Relaxed structures from a DFT study of N on O's site in amorphous In-Ga-Zn oxide (In:Ga:Zn = 2:1:3)

They can include metastable forms and reference structures, such as a clean host or a free molecule. Learned potentials proposed many of the starting structures, and made any amorphous part.

A periodic cell (Ga12In24NO89Zn36, charge +1), relaxed in r2SCAN:
162
Lattice="12.7144 0 0 0 12.7144 0 0 0 12.7144" pbc="T T T"
O 9.575 3.539 0.019
O 1.721 3.239 0.131
Zn 10.102 11.059 0.147
O 12.049 11.24 0.36
O 9.064 0.055 0.55
O 11.796 1.505 0.71
Zn 7.719 9.188 0.665
Zn 12.582 9.311 0.67
Zn 9.855 1.886 0.914
O 2.328 6.037 1.016
Zn 10.11 7.479 1.027
O 5.744 0.345 1.143
In 3.419 4.2 1.081
Zn 5.162 11.27 1.093
O 1.705 9.45 1.166
O 1.849 0.437 1.287
O 11.804 4.643 1.342
Zn 4.405 7.388 1.26
O 9.609 9.442 1.254
Ga 0.06 12.684 1.268
Zn 0.195 2.986 1.378
O 6.405 7.915 1.384
In 7.063 5.911 1.549
Ga 0.481 6.014 1.476
O 12.063 7.583 1.52
O 4.966 5.532 1.829
O 7.097 10.669 1.808
In 7.558 0.043 2.121
O 9.057 6.132 2.092
O 4.229 10.497 2.622
O 9.801 2.375 2.839
Zn 2.476 1.364 2.934
O 6.979 1.91 2.929
O 3.605 3.186 2.896
In 10.498 4.538 2.997
In 2.52 9.313 3.02
O 12.228 12.405 3.001
O 0.95 2.655 3.119
In 6.031 9.225 3.132
O 4.282 7.899 3.231
O 0.67 5.617 3.345
In 9.169 10.146 3.335
Zn 10.678 0.746 3.466
Zn 12.003 7.956 3.518
Ga 4.86 6.141 3.609
O 9.063 12.25 3.561
Zn 5.182 2.227 3.759
O 7.911 8.576 3.775
O 3.938 0.778 4.03
Ga 8.212 2.7 3.971
In 2.146 4.309 3.95
O 6.639 5.955 3.967
O 10.834 6.416 4.127
O 1.08 8.362 4.079
In 8.694 6.734 4.296
O 10.83 9.322 4.258
O 8.769 4.448 4.368
O 6.167 10.835 4.486
In 4.181 11.571 4.562
O 2.178 10.786 4.684
Zn 12.699 2.433 4.805
O 3.675 5.469 4.771
In 0.322 11.903 4.848
O 11.326 3.711 4.857
O 1.225 1.044 5.329
O 6.162 2.99 5.287
O 11.219 0.407 5.405
In 12.326 5.609 5.425
O 8.742 1.945 5.604
O 1.168 4.127 5.828
Zn 6.441 4.811 5.766
O 8.746 10.549 5.793
In 9.174 12.577 5.882
In 1.478 9.035 6.012
Zn 3.821 6.75 6.18
Ga 6.858 10.738 6.17
In 9.654 3.892 6.319
O 9.08 7.401 6.344
In 10.264 9.183 6.263
O 12.473 10.462 6.253
Zn 6.906 1.777 6.52
O 0.393 7.215 6.493
O 3.488 8.549 6.633
O 4.628 11.116 6.618
O 5.585 6.201 6.827
O 7.139 12.512 6.786
Ga 1.841 1.458 6.982
Zn 11.495 1.113 7.178
O 7.925 4.835 7.157
O 11.131 5.147 7.226
O 6.532 9.245 7.218
O 3.074 2.754 7.42
Ga 2.049 4.263 7.435
In 7.344 7.232 7.588
O 2.894 5.89 7.727
Ga 4.752 9.348 7.733
O 9.935 0.017 7.92
O 10.405 2.7 7.937
O 2.091 12.588 7.913
O 0.293 1.899 7.989
Ga 3.807 12.02 7.965
Ga 12.464 10.378 8.104
Zn 10.263 6.461 8.218
O 1.179 9.233 8.198
O 10.77 9.61 8.264
O 7.596 1.965 8.451
In 0.928 6.927 8.457
Zn 6.655 0.195 8.737
O 4.806 0.625 8.699
Zn 11.884 3.748 8.665
Zn 7.315 3.914 8.785
O 0.877 4.72 8.822
Ga 9.331 1.554 8.859
In 4.584 5.675 8.906
O 3.983 10.483 9.078
Zn 4.023 2.322 9.221
O 8.96 7.519 9.162
Zn 0.978 0.689 9.44
O 5.409 3.787 9.421
N 6.12 7.003 9.443
O 5.252 8.254 9.436
O 12.35 11.682 9.362
O 11.762 7.027 9.476
Zn 10.37 11.742 9.569
Zn 2.34 9.438 9.734
O 8.487 4.671 10.121
O 2.303 2.282 10.172
O 1.927 7.579 10.222
In 10.491 8.598 10.233
O 7.375 12.016 10.221
O 9.977 0.954 10.495
Zn 7.771 10.294 10.632
O 11.952 3.478 10.703
O 3.429 5.104 10.819
In 7.905 6.605 10.816
Zn 4.106 11.603 10.767
In 1.39 4.101 10.851
O 9.728 10.497 10.935
O 2.193 10.796 11.1
Zn 0.163 7.414 11.157
Zn 0.268 11.162 11.24
O 0.51 0.51 11.311
Zn 5.266 4.37 11.35
Zn 5.42 8.737 11.332
Zn 11.627 1.664 11.388
O 12.206 9.163 11.42
Zn 8.286 0.465 11.492
O 4.169 0.61 11.526
O 7.394 8.696 11.514
O 7.096 1.955 11.685
Zn 7.98 3.654 11.705
Zn 2.705 6.622 11.773
O 9.9 6.828 11.876
In 10.952 4.91 11.978
O 0.287 5.737 12.014
In 2.316 1.305 12.114
O 4.865 10.451 12.122
O 6.825 5.308 12.247
O 3.92 7.992 12.291
Ga 5.518 1.472 12.458
Zn 2.987 9.762 12.557
O 4.694 3.094 12.655

A periodic cell (Ga12In24NO89Zn36, charge +1), relaxed in HSE06:
162
Lattice="12.7144 0 0 0 12.7144 0 0 0 12.7144" pbc="T T T"
O 1.733 3.245 0.124
Zn 10.11 11.054 0.137
O 12.056 11.243 0.357
O 9.063 0.055 0.542
O 11.815 1.501 0.702
Zn 7.716 9.192 0.669
Zn 12.592 9.307 0.674
Zn 9.878 1.879 0.91
O 2.321 6.016 1.029
Zn 10.116 7.47 1.018
O 5.787 0.357 1.122
In 3.424 4.202 1.09
Zn 5.165 11.294 1.091
O 1.709 9.453 1.183
O 1.844 0.458 1.272
Zn 4.423 7.394 1.262
O 9.609 9.444 1.255
Ga 0.069 12.681 1.265
Zn 0.206 2.986 1.374
O 11.799 4.641 1.36
O 6.413 7.914 1.39
In 7.064 5.922 1.534
Ga 0.478 6.014 1.488
O 12.062 7.581 1.538
O 4.98 5.542 1.831
O 7.087 10.674 1.805
In 7.57 0.032 2.116
O 9.045 6.128 2.098
O 4.233 10.498 2.612
O 9.854 2.353 2.832
Zn 2.491 1.39 2.911
O 3.604 3.219 2.908
O 7.002 1.869 2.99
In 10.52 4.558 3.022
In 2.528 9.323 3.026
O 12.261 12.392 3.001
O 0.97 2.682 3.116
In 6.035 9.24 3.124
O 4.299 7.915 3.226
In 9.182 10.125 3.328
O 0.652 5.623 3.357
Zn 10.687 0.69 3.472
Zn 12.006 7.951 3.543
O 9.068 12.214 3.546
Ga 4.872 6.158 3.604
Zn 5.183 2.232 3.801
O 7.912 8.578 3.751
Ga 8.298 2.659 3.934
In 2.149 4.345 3.95
O 3.939 0.769 3.999
O 6.64 5.95 3.983
O 1.086 8.387 4.083
O 10.819 6.412 4.157
O 8.777 4.418 4.343
In 8.671 6.727 4.28
O 10.805 9.3 4.3
O 6.143 10.82 4.493
In 4.18 11.577 4.547
O 2.2 10.791 4.664
Zn 0.015 2.467 4.796
O 3.663 5.515 4.751
In 0.354 11.91 4.844
O 11.327 3.717 4.869
O 1.21 1.05 5.342
O 11.205 0.372 5.403
O 6.043 2.983 5.374
In 12.317 5.605 5.448
O 8.74 1.93 5.594
O 1.176 4.136 5.824
Zn 6.438 4.796 5.767
O 8.716 10.555 5.803
In 9.167 12.565 5.891
In 1.483 9.029 6.014
Zn 3.823 6.748 6.201
O 12.552 10.486 6.242
Ga 6.829 10.75 6.174
In 9.646 3.889 6.311
O 8.995 7.392 6.32
In 10.167 9.146 6.265
Zn 6.905 1.775 6.507
O 0.455 7.174 6.489
O 3.482 8.554 6.644
O 4.624 11.137 6.611
O 5.587 6.194 6.844
O 7.136 12.514 6.787
Ga 1.831 1.466 6.986
O 7.928 4.806 7.139
Zn 11.484 1.108 7.159
O 11.109 5.146 7.228
O 6.514 9.259 7.226
O 3.057 2.757 7.425
Ga 2.053 4.275 7.434
In 7.311 7.245 7.59
O 2.911 5.881 7.75
Ga 4.74 9.358 7.736
O 9.93 0.017 7.915
O 10.403 2.697 7.92
O 2.103 12.605 7.912
O 0.28 1.889 7.985
Ga 3.809 12.023 7.966
Ga 12.455 10.365 8.072
O 1.156 9.207 8.197
O 10.775 9.576 8.209
Zn 10.24 6.402 8.287
O 7.603 1.963 8.447
In 0.926 6.925 8.462
Zn 6.657 0.204 8.742
Zn 11.897 3.726 8.659
O 4.796 0.6 8.755
Ga 9.333 1.554 8.844
Zn 7.311 3.909 8.775
O 0.88 4.723 8.818
In 4.6 5.675 8.909
O 3.967 10.483 9.069
Zn 4.02 2.325 9.207
O 8.959 7.534 9.166
Zn 0.982 0.681 9.427
O 5.403 3.798 9.421
N 6.108 7.029 9.44
O 5.276 8.264 9.445
O 12.343 11.648 9.351
O 11.758 7.028 9.472
Zn 10.38 11.777 9.583
Zn 2.323 9.433 9.723
O 8.469 4.701 10.1
O 2.3 2.295 10.175
O 1.906 7.572 10.23
In 10.506 8.614 10.195
O 7.394 12.016 10.215
O 9.978 0.963 10.481
Zn 7.791 10.289 10.611
O 11.964 3.491 10.702
In 1.397 4.107 10.848
O 3.428 5.11 10.821
In 7.898 6.62 10.808
Zn 4.084 11.616 10.776
O 9.741 10.487 10.912
O 2.184 10.78 11.097
Zn 0.144 7.397 11.153
Zn 0.264 11.156 11.233
O 0.51 0.51 11.288
Zn 5.413 8.753 11.341
Zn 11.633 1.677 11.38
Zn 5.265 4.378 11.353
O 12.183 9.145 11.432
Zn 8.274 0.487 11.486
O 7.391 8.704 11.517
O 4.148 0.616 11.57
O 7.085 1.977 11.67
Zn 7.997 3.671 11.691
Zn 2.708 6.624 11.778
O 9.899 6.792 11.881
In 10.967 4.904 11.993
O 0.286 5.729 12.027
In 2.296 1.317 12.103
O 4.846 10.463 12.125
O 6.839 5.321 12.244
O 3.915 7.995 12.3
Ga 5.514 1.491 12.457
Zn 2.98 9.763 12.562
O 4.712 3.118 12.677
O 9.604 3.509 12.688

A periodic cell (Ga12In24NO89Zn36, net moment 1 μB), relaxed in r2SCAN:
162
Lattice="12.7144 0 0 0 12.7144 0 0 0 12.7144" pbc="T T T"
O 1.7 3.233 0.121
O 9.588 3.468 0.052
Zn 10.144 11.03 0.147
O 12.11 11.226 0.334
O 9.101 0.018 0.593
Zn 7.704 9.178 0.567
Zn 12.588 9.269 0.646
O 11.823 1.49 0.681
Zn 9.891 1.845 0.986
In 3.395 4.203 1.049
Zn 5.221 11.184 1.034
O 5.77 0.268 1.097
Zn 4.602 7.431 1.143
Zn 10.078 7.438 1.064
O 1.728 9.33 1.107
O 2.182 5.977 1.186
O 9.594 9.417 1.229
O 1.881 0.462 1.267
Ga 0.095 12.686 1.258
Zn 0.192 2.983 1.376
O 11.756 4.604 1.392
O 6.52 7.867 1.372
In 7.086 5.813 1.553
Ga 0.363 5.989 1.599
O 12.019 7.587 1.56
O 4.902 5.547 1.729
O 7.122 10.623 1.798
In 7.558 0.018 2.139
O 9.088 6.059 2.103
O 4.251 10.458 2.562
Zn 2.476 1.409 2.921
O 6.945 1.874 2.94
O 9.74 2.344 2.9
O 3.604 3.247 2.91
In 10.426 4.49 3.041
In 2.544 9.249 2.975
O 12.222 12.454 2.988
O 0.969 2.701 3.116
O 4.33 7.881 3.138
In 6.068 9.188 3.136
In 9.166 10.118 3.331
O 0.56 5.611 3.448
Zn 10.636 0.726 3.534
Ga 4.859 6.114 3.551
Zn 11.973 7.952 3.572
O 9.036 12.21 3.587
O 6.665 5.839 3.701
Zn 5.158 2.253 3.754
O 7.934 8.54 3.812
O 3.93 0.794 4.001
In 2.146 4.392 3.956
O 1.087 8.328 4.046
Ga 8.087 2.666 4.096
O 10.769 6.422 4.164
In 8.63 6.676 4.345
O 10.863 9.387 4.29
O 8.726 4.414 4.46
O 2.152 10.795 4.534
O 6.171 10.79 4.492
In 4.165 11.559 4.456
Zn 12.707 2.465 4.787
O 3.68 5.544 4.781
In 0.327 11.902 4.823
O 11.29 3.676 4.891
O 1.19 1.063 5.339
O 6.218 2.988 5.275
O 11.183 0.318 5.439
In 12.256 5.595 5.452
O 8.675 1.903 5.693
O 1.166 4.193 5.836
Zn 6.489 4.804 5.788
O 8.707 10.514 5.848
In 1.497 9.015 5.972
In 9.116 12.556 5.956
Zn 4.002 6.84 6.232
Ga 6.804 10.727 6.214
O 5.887 6.534 6.283
In 10.248 9.168 6.275
O 12.614 10.48 6.289
In 9.613 3.822 6.387
O 9.08 7.392 6.397
O 0.289 7.261 6.475
O 3.509 8.667 6.491
O 4.542 11.214 6.495
Zn 6.68 1.749 6.694
O 7.123 12.473 6.861
Ga 1.837 1.546 6.966
Zn 11.506 1.061 7.189
O 7.909 4.802 7.22
O 3.074 2.855 7.329
O 11.103 5.12 7.255
Ga 2.137 4.4 7.386
O 6.433 9.337 7.398
In 7.28 7.327 7.615
O 2.991 5.999 7.739
Ga 4.598 9.551 7.757
Ga 4.057 12.364 7.824
O 2.284 0.039 7.947
O 10.453 2.656 7.949
O 9.927 0.011 7.972
O 0.297 1.877 8.006
Ga 12.554 10.339 8.128
O 5.089 1.132 8.151
Zn 10.153 6.446 8.171
O 1.241 9.152 8.247
O 10.832 9.616 8.246
In 0.807 6.924 8.43
O 7.626 2.016 8.566
Zn 11.936 3.725 8.633
O 0.925 4.742 8.786
Zn 6.665 0.222 8.854
Ga 9.35 1.573 8.908
Zn 7.23 3.997 8.869
O 4.533 11.033 9.005
Zn 4.064 2.543 9.098
O 8.929 7.564 9.173
O 4.277 8.431 9.332
Zn 1.098 0.706 9.432
In 4.216 6.177 9.431
O 12.414 11.663 9.364
O 5.321 4.024 9.46
N 6.282 6.646 9.465
O 11.672 6.996 9.463
Zn 10.434 11.748 9.588
Zn 2.459 9.126 9.777
O 2.387 2.353 10.143
O 8.624 4.591 10.152
In 10.473 8.627 10.185
O 1.834 7.309 10.27
O 7.352 12.051 10.323
O 10.033 0.934 10.528
Zn 7.741 10.303 10.611
O 11.979 3.446 10.679
In 1.373 4.111 10.844
In 7.981 6.515 10.834
Zn 4.076 11.518 10.774
O 9.711 10.5 10.927
Zn 5.329 8.674 11.034
O 2.246 10.599 10.993
O 3.371 5.122 11.116
Zn 0.035 7.333 11.153
Zn 0.365 11.125 11.212
O 0.63 0.489 11.292
O 4.205 0.566 11.424
Zn 11.705 1.624 11.374
Zn 5.282 4.295 11.391
O 7.283 8.676 11.402
O 12.191 9.126 11.403
Zn 8.352 0.465 11.542
O 7.107 1.922 11.694
Zn 8.017 3.59 11.707
O 9.892 6.787 11.906
In 10.92 4.843 11.976
O 0.227 5.685 12.039
In 2.41 1.359 12.095
Zn 2.457 6.615 12.056
O 4.87 10.329 12.096
O 3.926 7.862 12.188
O 6.861 5.21 12.27
Ga 5.529 1.399 12.421
Zn 3.036 9.661 12.539
O 4.622 2.979 12.65

A periodic cell (Ga12In24NO89Zn36, net moment 1 μB), relaxed in HSE06:
162
Lattice="12.7144 0 0 0 12.7144 0 0 0 12.7144" pbc="T T T"
O 9.614 3.429 0.025
O 1.717 3.238 0.113
Zn 10.146 11.02 0.122
O 12.109 11.233 0.33
O 9.099 0.015 0.576
Zn 7.69 9.172 0.563
Zn 12.59 9.269 0.649
O 11.837 1.488 0.68
Zn 9.908 1.832 1.002
Zn 5.223 11.198 1.037
O 5.812 0.27 1.064
In 3.403 4.2 1.063
Zn 10.088 7.418 1.058
O 1.718 9.357 1.14
O 2.179 5.952 1.178
Zn 4.595 7.43 1.166
O 9.59 9.41 1.214
O 1.871 0.48 1.256
Ga 0.095 12.683 1.262
Zn 0.208 2.982 1.372
O 11.757 4.599 1.42
O 6.515 7.867 1.384
In 7.085 5.829 1.558
Ga 0.366 5.985 1.612
O 12.022 7.581 1.575
O 4.907 5.55 1.743
O 7.124 10.62 1.799
In 7.574 0.005 2.125
O 9.082 6.051 2.118
O 4.262 10.455 2.559
Zn 2.492 1.424 2.906
O 9.764 2.331 2.908
O 3.611 3.266 2.92
O 6.969 1.841 2.95
In 2.549 9.273 2.989
O 12.243 12.451 2.995
O 0.995 2.728 3.111
In 10.432 4.49 3.061
In 6.075 9.195 3.137
O 4.34 7.895 3.156
In 9.173 10.099 3.292
O 0.574 5.628 3.46
Zn 10.633 0.689 3.554
Ga 4.871 6.129 3.557
Zn 11.977 7.954 3.591
O 9.04 12.171 3.567
O 6.674 5.851 3.706
Zn 5.175 2.249 3.756
O 7.944 8.542 3.8
O 3.945 0.786 3.973
In 2.157 4.415 3.956
Ga 8.113 2.646 4.087
O 1.085 8.371 4.056
O 10.769 6.416 4.185
In 8.632 6.673 4.326
O 10.825 9.369 4.317
O 8.732 4.398 4.448
In 4.178 11.566 4.449
O 2.186 10.818 4.511
O 6.155 10.774 4.497
Zn 0.028 2.501 4.777
O 3.682 5.561 4.771
In 0.367 11.917 4.816
O 11.299 3.684 4.893
O 1.189 1.075 5.341
O 6.231 2.983 5.27
O 11.178 0.28 5.445
In 12.262 5.592 5.462
O 8.698 1.884 5.679
O 1.177 4.192 5.829
Zn 6.511 4.802 5.786
O 8.656 10.526 5.884
In 1.505 9 5.984
In 9.113 12.54 5.967
Zn 3.995 6.837 6.242
Ga 6.747 10.754 6.231
O 5.878 6.519 6.309
In 10.141 9.149 6.26
O 0 10.515 6.279
In 9.619 3.818 6.374
O 9.023 7.376 6.387
O 0.378 7.205 6.478
O 3.503 8.672 6.511
O 4.578 11.232 6.493
Zn 6.708 1.752 6.68
O 7.12 12.491 6.86
Ga 1.837 1.557 6.963
Zn 11.498 1.064 7.172
O 7.924 4.771 7.206
O 11.092 5.124 7.246
O 3.063 2.865 7.333
Ga 2.132 4.41 7.386
O 6.414 9.348 7.421
In 7.255 7.348 7.614
O 3.014 5.982 7.756
Ga 4.583 9.528 7.786
Ga 4.049 12.353 7.827
O 2.285 0.053 7.933
O 10.455 2.661 7.936
O 9.92 0.022 7.969
O 0.292 1.878 7.992
Ga 12.556 10.34 8.094
O 5.071 1.11 8.185
Zn 10.126 6.416 8.193
O 10.844 9.597 8.167
O 1.221 9.136 8.254
In 0.801 6.926 8.451
O 7.633 2.021 8.552
Zn 11.94 3.724 8.632
O 0.926 4.75 8.787
Zn 6.676 0.248 8.856
Ga 9.353 1.587 8.893
Zn 7.236 3.998 8.866
O 4.436 10.999 9.005
Zn 4.062 2.55 9.092
O 8.932 7.587 9.179
Zn 1.107 0.726 9.417
In 4.262 6.142 9.407
O 11.655 7.01 9.445
O 4.271 8.394 9.353
O 12.398 11.631 9.357
O 5.323 4.032 9.463
N 6.313 6.641 9.461
Zn 10.44 11.795 9.598
Zn 2.446 9.11 9.783
O 2.38 2.366 10.148
O 8.612 4.601 10.145
In 10.493 8.672 10.108
O 1.772 7.322 10.301
O 7.342 12.047 10.319
O 10.022 0.95 10.517
Zn 7.748 10.296 10.584
O 11.989 3.454 10.68
In 1.377 4.119 10.842
In 8.004 6.517 10.835
Zn 4.047 11.521 10.787
O 9.71 10.502 10.889
O 2.227 10.581 11.007
O 3.375 5.139 11.084
Zn 5.304 8.677 11.066
Zn 12.688 7.31 11.16
Zn 0.358 11.125 11.204
O 0.622 0.494 11.266
Zn 11.7 1.636 11.374
Zn 5.291 4.308 11.399
O 7.268 8.681 11.4
O 12.137 9.109 11.421
Zn 8.33 0.482 11.534
O 4.177 0.57 11.454
O 7.085 1.944 11.665
Zn 8.029 3.603 11.715
O 9.888 6.718 11.931
In 10.934 4.82 12.003
Zn 2.46 6.61 12.043
In 2.382 1.364 12.085
O 0.217 5.668 12.052
O 4.848 10.34 12.105
O 3.905 7.872 12.223
O 6.878 5.223 12.283
Ga 5.52 1.415 12.415
Zn 3.016 9.664 12.554
O 4.638 3.003 12.665

A periodic cell (Ga12In24NO89Zn36, charge -1), relaxed in r2SCAN:
162
Lattice="12.7144 0 0 0 12.7144 0 0 0 12.7144" pbc="T T T"
O 1.715 3.226 0.132
Zn 10.181 11.02 0.173
O 12.149 11.222 0.362
O 9.115 0.014 0.612
O 11.822 1.494 0.7
Zn 7.795 9.171 0.671
Zn 12.616 9.267 0.668
Zn 5.271 11.149 0.908
O 5.83 0.248 1.012
Zn 9.888 1.845 1.015
O 1.785 9.308 1.019
In 3.416 4.191 1.073
O 2.252 5.97 1.147
Zn 4.663 7.436 1.098
Zn 10.087 7.437 1.125
O 1.884 0.491 1.291
O 9.685 9.438 1.341
Ga 0.104 12.698 1.267
Zn 0.196 2.981 1.385
O 11.717 4.57 1.429
O 6.571 7.821 1.413
Ga 0.388 5.963 1.52
In 7.098 5.78 1.574
O 12.037 7.577 1.573
O 4.981 5.519 1.773
O 7.105 10.629 1.784
O 9.049 6.045 2.179
In 7.562 12.705 2.151
O 4.286 10.469 2.488
Zn 2.461 1.434 2.945
O 9.721 2.346 2.916
O 3.574 3.274 2.948
In 2.547 9.264 2.913
O 6.921 1.836 2.964
O 12.199 12.471 2.988
O 0.936 2.71 3.148
In 10.425 4.477 3.102
O 4.323 7.895 3.071
In 6.071 9.217 3.112
O 0.502 5.639 3.406
In 9.282 10.092 3.432
Zn 10.62 0.743 3.544
Ga 4.804 6.149 3.549
Zn 12.024 7.844 3.601
O 9.047 12.186 3.613
Zn 5.136 2.262 3.795
O 7.944 8.567 3.769
O 3.919 0.802 4.004
In 2.076 4.435 3.954
O 6.555 5.907 4.01
O 1.129 8.307 4.024
Ga 8.016 2.668 4.143
O 10.723 6.394 4.237
In 8.568 6.675 4.377
O 10.913 9.258 4.418
O 2.117 10.851 4.353
In 4.129 11.551 4.408
O 8.701 4.395 4.455
O 6.119 10.786 4.515
Zn 12.693 2.475 4.834
O 3.629 5.566 4.777
In 0.36 11.954 4.8
O 11.262 3.669 4.962
O 6.219 2.995 5.284
O 11.193 0.35 5.442
O 1.209 1.103 5.379
In 12.158 5.589 5.574
O 8.644 1.874 5.714
O 1.11 4.237 5.849
O 8.787 10.472 5.827
Zn 6.382 4.833 5.896
In 1.446 8.999 5.951
In 9.133 12.54 5.966
Ga 6.922 10.649 6.15
Zn 3.865 6.851 6.221
O 3.491 8.692 6.253
O 0.033 10.585 6.299
In 9.571 3.797 6.414
O 8.78 7.399 6.369
In 10.174 8.946 6.353
O 0.166 7.291 6.522
O 4.256 11.209 6.48
Zn 6.662 1.742 6.736
O 7.115 12.394 6.83
Ga 1.825 1.574 7.02
O 5.549 6.236 6.967
Zn 11.498 1.039 7.214
O 7.875 4.742 7.23
O 6.359 9.29 7.238
O 3.032 2.919 7.352
Ga 2.06 4.441 7.415
O 11.007 5.095 7.372
Ga 4.539 9.615 7.596
O 2.831 6.073 7.764
In 7.207 7.354 7.82
Ga 4.055 12.435 7.794
O 2.293 0.089 8.021
O 5.101 1.21 8.037
O 0.274 1.871 8.046
O 10.416 2.605 7.973
O 9.942 12.667 7.979
Ga 12.546 10.363 8.103
O 1.181 9.121 8.23
O 10.857 9.572 8.219
In 0.724 6.936 8.504
O 7.604 1.957 8.592
Zn 11.916 3.651 8.677
Zn 6.564 0.021 8.805
O 0.855 4.733 8.817
Zn 10.015 5.928 8.78
Ga 9.313 1.492 8.91
Zn 7.278 3.932 8.883
O 4.894 11.267 8.953
Zn 4.072 2.554 9.088
In 4.494 6.071 9.085
O 4.126 8.611 9.104
O 8.963 7.53 9.216
O 5.381 4 9.433
O 12.422 11.652 9.378
Zn 1.089 0.696 9.476
O 11.626 6.884 9.639
N 6.231 6.989 9.749
Zn 10.451 11.772 9.655
Zn 2.405 9.13 9.755
O 8.763 4.722 10.065
O 2.403 2.341 10.15
In 10.479 8.646 10.156
O 7.519 12.091 10.274
O 1.716 7.382 10.353
O 10.066 0.94 10.535
O 12.012 3.455 10.721
Zn 4.161 11.496 10.695
In 1.415 4.12 10.847
Zn 5.406 8.496 10.8
Zn 7.749 10.368 10.758
O 3.387 5.125 10.948
In 7.935 6.614 10.938
O 9.775 10.514 10.967
O 2.296 10.648 10.951
Zn 0.395 11.102 11.228
O 0.628 0.484 11.33
Zn 12.712 7.335 11.286
O 4.223 0.552 11.424
Zn 11.71 1.639 11.402
Zn 5.241 4.378 11.365
O 12.169 9.145 11.426
Zn 8.377 0.519 11.57
O 7.125 1.974 11.649
Zn 8.054 3.637 11.629
O 7.495 8.739 11.55
In 10.931 4.834 12.028
Zn 2.575 6.602 11.953
O 9.856 6.715 12.026
O 4.97 10.266 11.96
In 2.431 1.344 12.1
O 4.011 7.852 12.14
O 0.221 5.677 12.163
O 6.891 5.157 12.28
Ga 5.552 1.429 12.383
Zn 3.121 9.624 12.443
O 4.634 3.009 12.628
O 9.601 3.4 12.687

A periodic cell (Ga12In24NO89Zn36, charge -1), relaxed in HSE06:
162
Lattice="12.7144 0 0 0 12.7144 0 0 0 12.7144" pbc="T T T"
O 1.73 3.223 0.126
Zn 10.186 11.008 0.157
O 12.152 11.223 0.363
O 9.118 0.015 0.6
O 11.836 1.493 0.701
Zn 7.767 9.178 0.664
Zn 12.628 9.264 0.666
Zn 5.265 11.173 0.928
O 5.862 0.26 1.003
Zn 9.906 1.842 1.028
O 1.79 9.308 1.039
In 3.421 4.191 1.081
O 2.252 5.949 1.142
Zn 4.655 7.442 1.108
Zn 10.091 7.427 1.114
O 1.873 0.502 1.284
O 9.667 9.432 1.327
Ga 0.101 12.694 1.275
Zn 0.209 2.981 1.385
O 6.562 7.83 1.426
O 11.716 4.567 1.456
Ga 0.389 5.965 1.528
In 7.096 5.807 1.566
O 12.034 7.574 1.581
O 4.991 5.529 1.779
O 7.104 10.634 1.801
In 7.582 12.704 2.136
O 9.035 6.041 2.19
O 4.291 10.47 2.5
Zn 2.477 1.446 2.933
O 9.741 2.339 2.921
In 2.547 9.29 2.925
O 6.946 1.817 2.965
O 3.583 3.296 2.952
O 12.21 12.474 2.997
O 0.966 2.736 3.145
In 10.422 4.474 3.118
O 4.325 7.909 3.08
In 6.067 9.227 3.117
O 0.521 5.66 3.411
In 9.272 10.078 3.403
Ga 4.816 6.166 3.549
Zn 10.612 0.717 3.566
Zn 12.018 7.843 3.612
O 9.045 12.156 3.598
Zn 5.153 2.26 3.783
O 7.938 8.569 3.771
O 3.932 0.804 3.992
In 2.089 4.462 3.951
O 6.561 5.917 4.019
O 1.11 8.366 4.03
Ga 8.023 2.657 4.148
O 10.719 6.382 4.256
O 2.135 10.896 4.311
In 8.566 6.676 4.367
O 10.865 9.238 4.431
In 4.128 11.563 4.412
O 8.707 4.383 4.45
O 6.086 10.766 4.533
Zn 0.018 2.506 4.823
O 3.634 5.588 4.765
In 0.377 11.952 4.796
O 11.27 3.668 4.962
O 6.239 2.986 5.271
O 1.194 1.098 5.389
O 11.184 0.305 5.451
In 12.155 5.572 5.582
O 8.666 1.858 5.703
O 1.121 4.232 5.836
O 8.752 10.487 5.837
Zn 6.416 4.835 5.879
In 1.445 8.957 5.972
In 9.127 12.532 5.974
Zn 3.873 6.837 6.244
Ga 6.896 10.664 6.156
O 3.478 8.681 6.273
In 10.085 8.952 6.338
O 0.101 10.584 6.291
In 9.58 3.783 6.406
O 8.73 7.397 6.365
O 0.274 7.205 6.523
O 4.247 11.211 6.492
Zn 6.662 1.741 6.733
O 7.109 12.403 6.822
Ga 1.819 1.573 7.02
O 5.568 6.226 6.972
Zn 11.49 1.032 7.204
O 7.889 4.699 7.212
O 6.348 9.308 7.252
O 3.015 2.919 7.353
Ga 2.055 4.442 7.41
O 10.997 5.092 7.37
Ga 4.527 9.622 7.591
O 2.869 6.04 7.792
In 7.178 7.382 7.829
Ga 4.059 12.445 7.798
O 2.301 0.1 8.021
O 5.095 1.224 8.018
O 0.267 1.864 8.038
O 10.417 2.6 7.966
O 9.932 12.665 7.974
Ga 12.535 10.352 8.076
O 1.146 9.093 8.236
O 10.855 9.55 8.161
In 0.726 6.918 8.521
O 7.607 1.948 8.588
Zn 11.919 3.643 8.678
Zn 6.559 0.023 8.809
O 0.861 4.73 8.817
Zn 9.991 5.924 8.78
Ga 9.312 1.488 8.898
Zn 7.287 3.923 8.874
O 4.911 11.323 8.975
Zn 4.066 2.554 9.076
In 4.532 6.008 9.075
O 4.124 8.678 9.12
O 8.955 7.55 9.217
O 5.387 3.989 9.444
O 12.409 11.622 9.365
Zn 1.092 0.7 9.466
O 11.614 6.893 9.618
N 6.222 6.985 9.74
Zn 10.451 11.795 9.661
Zn 2.381 9.124 9.752
O 8.736 4.737 10.054
In 10.498 8.662 10.105
O 2.401 2.34 10.155
O 7.543 12.095 10.267
O 1.694 7.376 10.362
O 10.066 0.947 10.523
O 12.025 3.47 10.726
Zn 7.768 10.364 10.737
Zn 4.158 11.505 10.714
In 1.424 4.112 10.846
Zn 5.381 8.491 10.794
O 3.385 5.115 10.942
In 7.931 6.625 10.926
O 9.783 10.498 10.941
O 2.286 10.643 10.954
Zn 0.389 11.101 11.219
O 0.618 0.486 11.31
Zn 12.683 7.316 11.278
Zn 11.702 1.654 11.405
Zn 5.25 4.381 11.377
O 12.143 9.129 11.435
O 4.204 0.566 11.467
O 7.467 8.745 11.542
Zn 8.367 0.543 11.564
O 7.113 1.997 11.647
Zn 8.067 3.656 11.646
Zn 2.584 6.595 11.941
O 9.841 6.665 12.038
O 4.948 10.283 11.99
In 2.403 1.338 12.096
In 10.947 4.824 12.057
O 4.002 7.855 12.15
O 0.213 5.673 12.18
O 6.907 5.179 12.285
Ga 5.548 1.448 12.394
Zn 3.11 9.628 12.448
O 9.635 3.365 12.649
O 4.664 3.038 12.66
